Relaxed structures from a DFT study of these cases:
- interstitial Cl in Cu3Al (Pmmn)
- Cl on Al's site in Cu3Al (Pmmn)
- Cl on Cu's site in Cu3Al (Pmmn)

They can include metastable forms and reference structures, such as a clean host or a free molecule. Learned potentials proposed many of the starting structures, and made any amorphous part.

A periodic cell (Al48ClCu143), relaxed in r2SCAN:
192
Lattice="0 -10.2791 -8.9549 0 -10.2791 8.9549 -12.5612 0 8.9549" pbc="T T T"
Cu -2.098 -10.276 -7.452
Cu 0 -12.849 -5.959
Cu 0 -7.722 -5.985
Al 0 -10.263 -5.938
Cu -2.094 -11.557 -5.196
Cu -2.095 -8.995 -5.209
Cu 0 -6.455 -3.783
Cu 0 -14.123 -3.733
Cu -4.184 -11.567 -3.737
Cu 0 -11.575 -3.733
Cu -4.181 -8.985 -3.742
Cu 0 -8.995 -3.738
Al -2.094 -12.849 -2.967
Cu -6.265 -10.274 -2.991
Cu -2.093 -10.275 -2.984
Al -2.091 -7.697 -2.981
Al 0 -5.283 -1.555
Cu 0 -17.926 -1.502
Al 0 -15.394 -1.496
Cu -4.191 -12.849 -1.485
Cu 0 -12.849 -1.481
Al -8.347 -10.263 -1.513
Al -4.186 -10.281 -1.497
Al 0 -10.304 -1.496
Cu 0 -7.772 -1.502
Cu -4.186 -7.711 -1.492
Cl 0 -2.57 -1.218
Cu -2.097 -16.693 -0.74
Cu -6.28 -14.138 -0.736
Cu -2.097 -14.136 -0.732
Cu -6.28 -11.559 -0.736
Cu -2.097 -11.562 -0.732
Cu -6.273 -8.994 -0.734
Cu -2.097 -9.005 -0.74
Cu -6.288 -6.425 -0.734
Cu -2.099 -6.437 -0.731
Cu -2.176 -3.928 -0.715
Cu 0 -19.26 0.719
Cu -4.186 -16.712 0.734
Cu 0 -16.71 0.724
Cu -8.35 -14.127 0.747
Cu -4.19 -14.129 0.736
Cu 0 -14.126 0.738
Cu -8.35 -11.57 0.747
Cu -4.19 -11.568 0.736
Cu 0 -11.571 0.738
Cu -8.373 -8.991 0.734
Cu -4.186 -8.986 0.734
Cu 0 -8.987 0.724
Cu -8.375 -6.433 0.734
Cu -4.188 -6.427 0.734
Cu 0 -6.437 0.719
Cu -4.212 -3.848 0.747
Cu 0 -3.923 0.846
Cu 0 -1.217 0.846
Al -2.096 -17.985 1.502
Cu -6.276 -15.425 1.488
Cu -2.099 -15.419 1.48
Al -10.435 -12.849 1.539
Al -6.271 -12.849 1.503
Al -2.099 -12.849 1.496
Cu -10.463 -10.276 1.503
Cu -6.276 -10.273 1.488
Cu -2.099 -10.278 1.48
Al -10.465 -7.706 1.502
Al -6.281 -7.709 1.503
Al -2.096 -7.712 1.502
Cu -6.285 -5.146 1.488
Cu -2.098 -5.143 1.503
Al -2.126 -2.57 1.539
Al 0 -15.441 2.939
Al 0 -10.257 2.939
Cu -4.19 -17.987 2.988
Al -8.377 -15.419 2.981
Al -4.188 -15.42 2.973
Cu -8.366 -12.849 3.003
Cu -4.184 -12.849 2.995
Cu 0 -12.849 2.986
Al -8.377 -10.278 2.981
Al -4.188 -10.278 2.973
Cu -8.371 -7.707 2.988
Cu -4.19 -7.711 2.988
Cu 0 -7.696 2.969
Al 0 -5.155 3.017
Al -8.373 -5.141 2.973
Al -4.184 -5.14 2.981
Cu -4.195 -2.57 3.003
Cu -6.281 -19.28 3.745
Cu -6.28 -16.697 3.745
Cu -2.096 -16.697 3.74
Cu -6.291 -14.14 3.734
Cu -2.094 -14.147 3.725
Cu -6.291 -11.558 3.734
Cu -2.094 -11.551 3.725
Cu -10.466 -8.995 3.746
Cu -6.28 -9.001 3.745
Cu -2.096 -9.001 3.74
Cu -10.465 -6.418 3.74
Cu -6.281 -6.418 3.745
Cu -2.095 -6.423 3.746
Cu -6.27 -3.861 3.734
Cu -6.27 -1.279 3.734
Cu -10.468 -14.141 3.759
Cu -10.468 -11.557 3.759
Cu -2.094 -3.862 3.759
Cu -8.38 -19.272 5.212
Cu -8.38 -16.713 5.212
Cu -4.181 -16.704 5.212
Cu 0 -14.165 5.152
Cu -8.377 -14.131 5.218
Cu -4.226 -14.144 5.198
Cu -8.377 -11.567 5.218
Cu -4.226 -11.554 5.198
Cu 0 -11.532 5.152
Cu -8.38 -8.985 5.212
Cu -4.181 -8.993 5.212
Cu 0 -8.964 5.172
Cu -8.38 -6.425 5.212
Cu -4.181 -6.434 5.212
Cu 0 -6.423 5.216
Cu -8.335 -3.865 5.198
Cu -4.184 -3.852 5.218
Cu -8.335 -1.275 5.198
Al -2.185 -12.849 5.903
Al -10.376 -2.57 5.903
Al -10.471 -18.001 5.973
Al -6.281 -17.988 5.976
Cu -10.468 -15.423 5.971
Cu -6.296 -15.424 5.964
Cu -2.086 -15.387 5.971
Al -10.467 -12.849 5.988
Al -6.288 -12.849 5.975
Cu -10.468 -10.275 5.971
Cu -6.296 -10.274 5.964
Cu -2.086 -10.31 5.971
Al -10.471 -7.697 5.973
Al -6.281 -7.709 5.976
Al -2.091 -7.722 5.973
Cu -10.475 -5.108 5.971
Cu -6.265 -5.145 5.964
Cu -2.093 -5.144 5.971
Al -6.273 -2.57 5.975
Al -4.215 -15.435 7.442
Al -4.215 -10.263 7.442
Al 0 -10.136 7.4
Al -8.347 -5.156 7.442
Cu -8.375 -17.987 7.463
Al -8.375 -15.417 7.458
Cu -8.37 -12.849 7.47
Cu -4.19 -12.849 7.462
Al -8.375 -10.281 7.458
Cu -8.375 -7.711 7.463
Cu -4.186 -7.707 7.463
Al -4.186 -5.138 7.458
Cu -8.371 -2.57 7.462
Cu -10.462 -19.261 8.224
Cu -10.464 -16.693 8.214
Cu -10.464 -14.136 8.223
Cu -6.281 -14.138 8.219
Cu -10.464 -11.562 8.223
Cu -6.281 -11.559 8.219
Cu -2.176 -11.491 8.24
Cu -10.464 -9.005 8.214
Cu -6.288 -8.994 8.221
Cu -2.099 -8.982 8.224
Cu -10.462 -6.437 8.224
Cu -6.273 -6.425 8.221
Cu -10.385 -3.928 8.24
Cu -10.385 -1.212 8.24
Cu -8.371 -14.129 9.691
Cu -8.371 -11.568 9.691
Cu -4.212 -11.57 9.701
Cu -8.375 -8.986 9.688
Cu -4.188 -8.991 9.689
Cu -8.373 -6.427 9.689
Cu -10.462 -15.419 10.435
Cu -10.462 -10.278 10.435
Cu -6.285 -10.273 10.443
Al -10.463 -12.849 10.451
Al -6.29 -12.849 10.458
Al -10.465 -7.712 10.457
Al -6.281 -7.709 10.458
Cu -10.463 -5.143 10.458
Al -8.373 -10.278 11.927
Al -4.184 -10.278 11.936
Cu -8.371 -7.711 11.943
Cu -8.377 -12.849 11.95
Cu -10.468 -14.147 12.68
Cu -10.468 -11.551 12.68
Cu -10.465 -9.001 12.695
Cu -10.466 -6.423 12.701
Cu -10.475 -10.31 14.925

A periodic cell (Al48ClCu143), relaxed in r2SCAN:
192
Lattice="0 -10.2791 -8.9549 0 -10.2791 8.9549 -12.5612 0 8.9549" pbc="T T T"
Cu 0 -12.849 -5.95
Al 0 -10.288 -5.963
Cu 0 -7.744 -5.964
Cu -2.094 -11.567 -5.212
Cu -2.101 -9.012 -5.213
Cu 0 -14.132 -3.734
Cu -4.188 -11.571 -3.742
Cu 0 -11.593 -3.728
Cu -4.19 -8.989 -3.745
Cu 0 -9.047 -3.743
Cu 0 -6.561 -3.738
Al -2.096 -12.854 -2.976
Cu -6.268 -10.271 -2.986
Cu -2.098 -10.292 -2.989
Al -2.107 -7.733 -2.978
Cu -2.168 -5.177 -2.94
Cu 0 -17.992 -1.514
Al 0 -15.415 -1.503
Cu 0 -12.852 -1.478
Cu -4.184 -12.848 -1.487
Al -8.375 -10.283 -1.504
Al -4.181 -10.276 -1.499
Al 0 -10.272 -1.503
Cu -4.191 -7.704 -1.492
Cu 0 -7.705 -1.488
Al 0 -5.163 -1.357
Cu 0 -2.534 -1.429
Cu -2.08 -3.85 -0.769
Cu -2.099 -16.698 -0.743
Cu -6.265 -14.137 -0.73
Cu -2.096 -14.139 -0.736
Cu -6.269 -11.55 -0.733
Cu -2.093 -11.556 -0.738
Cu -6.278 -8.997 -0.737
Cu -2.096 -8.999 -0.732
Cu -6.292 -6.424 -0.731
Cu -2.099 -6.429 -0.727
Cu 0 -19.273 0.738
Cu 0 -16.755 0.665
Cu -4.186 -16.712 0.736
Cu -8.387 -14.128 0.729
Cu -4.189 -14.129 0.743
Cu 0 -14.129 0.739
Cu -8.371 -11.565 0.739
Cu -4.19 -11.566 0.734
Cu 0 -11.547 0.711
Cu -8.37 -8.993 0.73
Cu -4.188 -8.989 0.734
Cu 0 -8.99 0.734
Cu -8.376 -6.433 0.736
Cu -4.184 -6.433 0.736
Cu -4.174 -3.849 0.729
Cu 0 -6.452 0.781
Cu 0 -3.834 0.775
Cu 0 -1.271 0.776
Al -2.096 -17.994 1.496
Cu -6.296 -15.418 1.48
Cu -2.104 -15.42 1.484
Al -10.465 -12.851 1.498
Al -6.291 -12.85 1.492
Al -2.104 -12.838 1.486
Cu -10.464 -10.281 1.496
Cu -6.277 -10.277 1.492
Cu -2.094 -10.278 1.493
Al -10.465 -7.715 1.496
Al -6.28 -7.708 1.501
Al -2.096 -7.714 1.506
Cu -6.266 -5.139 1.48
Cu -2.088 -5.136 1.478
Al -2.096 -2.572 1.498
Cu -2.097 -0.001 1.496
Al 0 -15.561 2.818
Cu 0 -12.779 2.918
Cu -4.198 -18.003 2.983
Al -8.379 -15.417 2.973
Al -4.219 -15.437 2.967
Cu -8.375 -12.852 2.987
Cu -4.217 -12.831 2.98
Al -8.373 -10.283 2.978
Al -4.18 -10.274 2.975
Al 0 -10.262 2.988
Cu -8.364 -7.724 2.983
Cu -4.186 -7.709 2.989
Cu 0 -7.705 2.995
Al -8.342 -5.158 2.967
Al -4.183 -5.138 2.973
Al 0 -5.137 2.987
Cu -4.186 -2.573 2.987
Cu -6.286 -19.281 3.744
Cu -6.289 -16.701 3.741
Cu -2.116 -16.72 3.735
Cu -10.469 -14.141 3.741
Cu -6.283 -14.14 3.742
Cu -2.198 -14.139 3.683
Cu -10.467 -11.567 3.743
Cu -6.289 -11.558 3.739
Cu -10.461 -9.012 3.742
Cu -6.275 -9.002 3.744
Cu -2.095 -8.999 3.744
Cu -10.446 -6.441 3.735
Cu -6.272 -6.422 3.741
Cu -2.093 -6.416 3.737
Cu -6.278 -3.861 3.742
Cu -2.093 -3.862 3.741
Cu -6.272 -1.279 3.739
Cu -2.086 -11.567 3.763
Cl 0 -14.364 4.942
Cu -8.374 -19.265 5.213
Cu -8.374 -16.706 5.21
Cu -4.201 -16.711 5.206
Cu -8.374 -14.129 5.212
Cu -4.192 -14.123 5.218
Cu -8.374 -11.571 5.212
Cu -4.217 -11.549 5.207
Cu 0 -11.488 5.241
Cu -8.371 -8.989 5.209
Cu -4.188 -8.986 5.213
Cu 0 -8.939 5.208
Cu -8.36 -6.432 5.206
Cu -4.187 -6.426 5.21
Cu 0 -6.407 5.214
Cu -8.369 -3.844 5.218
Cu -4.187 -3.85 5.212
Cu -8.344 -1.27 5.207
Al -10.464 -17.977 5.971
Al -6.286 -17.985 5.978
Cu -10.463 -15.415 5.965
Cu -6.283 -15.417 5.967
Al -10.466 -12.854 5.979
Al -6.286 -12.849 5.977
Al -2.17 -12.787 6.019
Cu -10.463 -10.292 5.966
Cu -6.294 -10.271 5.969
Cu -2.091 -10.256 5.97
Al -10.455 -7.733 5.976
Al -6.276 -7.706 5.978
Al -2.097 -7.698 5.971
Cu -10.393 -5.177 6.015
Cu -6.278 -5.138 5.967
Cu -2.098 -5.136 5.965
Al -6.275 -2.569 5.977
Al -10.391 -2.508 6.019
Cu -8.377 -17.99 7.465
Al -8.375 -15.419 7.455
Al -4.218 -15.416 7.477
Cu -8.377 -12.848 7.468
Cu -4.224 -12.842 7.487
Al -8.38 -10.276 7.456
Al -4.186 -10.283 7.451
Al 0 -10.261 7.47
Cu -8.37 -7.704 7.463
Cu -4.184 -7.711 7.465
Al -8.343 -5.137 7.477
Al -4.186 -5.139 7.455
Cu -8.337 -2.563 7.487
Cu -10.467 -19.274 8.222
Cu -10.463 -16.698 8.212
Cu -10.465 -14.139 8.219
Cu -6.296 -14.137 8.225
Cu -10.469 -11.556 8.217
Cu -6.292 -11.55 8.222
Cu -2.095 -11.546 8.237
Cu -10.465 -8.999 8.223
Cu -6.283 -8.997 8.218
Cu -2.094 -8.995 8.222
Cu -10.462 -6.429 8.228
Cu -6.269 -6.424 8.223
Cu -10.481 -3.85 8.186
Cu -10.466 -1.267 8.237
Cu -8.373 -14.129 9.698
Cu -8.372 -11.566 9.688
Cu -4.191 -11.565 9.694
Cu -8.373 -8.989 9.689
Cu -4.191 -8.993 9.685
Cu -8.377 -6.433 9.691
Cu -10.457 -15.42 10.439
Al -6.27 -12.85 10.447
Al -10.457 -12.838 10.441
Cu -10.468 -10.278 10.448
Cu -6.285 -10.277 10.447
Cu -10.473 -5.136 10.433
Al -10.465 -7.714 10.461
Al -6.282 -7.708 10.456
Cu -8.344 -12.831 11.935
Al -8.381 -10.274 11.93
Al -4.188 -10.283 11.933
Cu -8.375 -7.709 11.944
Cu -10.363 -14.139 12.638
Cu -10.475 -11.567 12.718
Cu -10.466 -8.999 12.699
Cu -10.468 -6.416 12.692
Cu -10.47 -10.256 14.925
